Relaxed structures: Fm-3m PaN(111) on Fm-3m Cu(100)

3 cells of PaN(111) on 5 of Cu(100), with [10-1] along [001]; the film is strained by +2.3% and −1.6% in the plane and −0.6% along its normal. The learned potential PET-MAD placed the film on the substrate, for up to three pairs of terminations. DFT then relaxed up to 6 Å on each side of the interface, with the rest of the substrate held and the rest of the film rigid, and the same atoms of each slab alone.

The interface (35 Cu, 15 N and 15 Pa atoms), relaxed in r2SCAN+rVV10:
65
Lattice="2.5239 2.5239 0 -7.5718 5.0479 0 0 0 38.4" pbc="T T F"
Cu -2.524 2.523 6.532
Cu 0 2.523 6.532
Cu -5.048 5.047 6.532
Cu -2.524 5.047 6.532
Cu -5.048 7.571 6.532
Cu -1.263 1.261 8.25
Cu 1.261 1.261 8.25
Cu -3.787 3.784 8.25
Cu -1.263 3.784 8.25
Cu -3.787 6.308 8.25
Cu 0.001 0.001 10.028
Cu -2.523 2.525 10.028
Cu 0.001 2.525 10.028
Cu -5.047 5.049 10.028
Cu -2.523 5.049 10.028
Cu -1.262 1.262 11.782
Cu 1.262 1.262 11.782
Cu -3.786 3.786 11.782
Cu -1.262 3.786 11.782
Cu -3.786 6.31 11.782
Cu -0.013 0.012 13.544
Cu -5.028 5.029 13.549
Cu -2.53 2.529 13.576
Cu -0.034 2.557 13.556
Cu -2.496 5.02 13.566
Cu 1.22 1.304 15.227
Cu -3.741 6.265 15.255
Cu -1.304 1.302 15.366
Cu -3.753 3.75 15.393
Cu -1.267 3.787 15.421
Cu -5.121 5.121 16.947
Cu -5.001 7.527 16.9
Cu 0.075 2.45 17.228
Cu -2.519 2.513 17.244
Cu -2.59 5.106 17.254
Pa -0.39 0.378 19.539
Pa -4.561 4.544 19.534
Pa -1.225 3.732 19.568
N -1.764 1.748 20.943
N -5.964 5.949 20.92
N -2.628 5.139 20.95
Pa 0.187 2.323 22.368
Pa -3.182 3.169 22.373
Pa -4.03 6.539 22.366
N -0.389 0.374 23.797
N -1.225 3.734 23.789
N -4.597 4.582 23.788
Pa -1.801 1.785 25.219
Pa -2.642 5.151 25.219
Pa -6.008 5.992 25.219
N 0.162 2.346 26.635
N -3.203 3.188 26.635
N -4.045 6.553 26.635
Pa -0.407 0.392 28.077
Pa -1.248 3.758 28.077
Pa -4.613 4.599 28.077
N -1.831 1.81 29.399
N -2.672 5.175 29.399
N -6.037 6.017 29.399
Pa 0.146 2.355 31.044
Pa -3.22 3.196 31.044
Pa -4.061 6.562 31.044
N -0.429 0.401 31.905
N -1.27 3.767 31.905
N -4.635 4.608 31.905

The strained slab of Fm-3m PaN(111) alone (15 N and 15 Pa atoms), relaxed in r2SCAN+rVV10:
30
Lattice="2.5239 2.5239 0 -7.5718 5.0479 0 0 0 25.6" pbc="T T F"
Pa -0.413 0.39 6.603
Pa -1.254 3.755 6.602
Pa -4.619 4.596 6.602
N -1.801 1.773 7.949
N -2.642 5.138 7.949
N -6.007 5.979 7.949
Pa 0.151 2.344 9.39
Pa -3.214 3.185 9.39
Pa -4.055 6.55 9.39
N -0.419 0.389 10.808
N -1.26 3.754 10.808
N -4.625 4.595 10.808
Pa -1.833 1.802 12.241
Pa -2.674 5.167 12.241
Pa -6.04 6.008 12.241
N 0.13 2.363 13.657
N -3.235 3.204 13.657
N -4.077 6.569 13.657
Pa -0.439 0.409 15.099
Pa -1.28 3.774 15.099
Pa -4.645 4.615 15.099
N -1.863 1.827 16.422
N -2.704 5.192 16.422
N -6.069 6.033 16.422
Pa 0.114 2.371 18.066
Pa -3.251 3.213 18.066
Pa -4.093 6.578 18.066
N -0.461 0.418 18.927
N -1.302 3.783 18.927
N -4.667 4.624 18.927
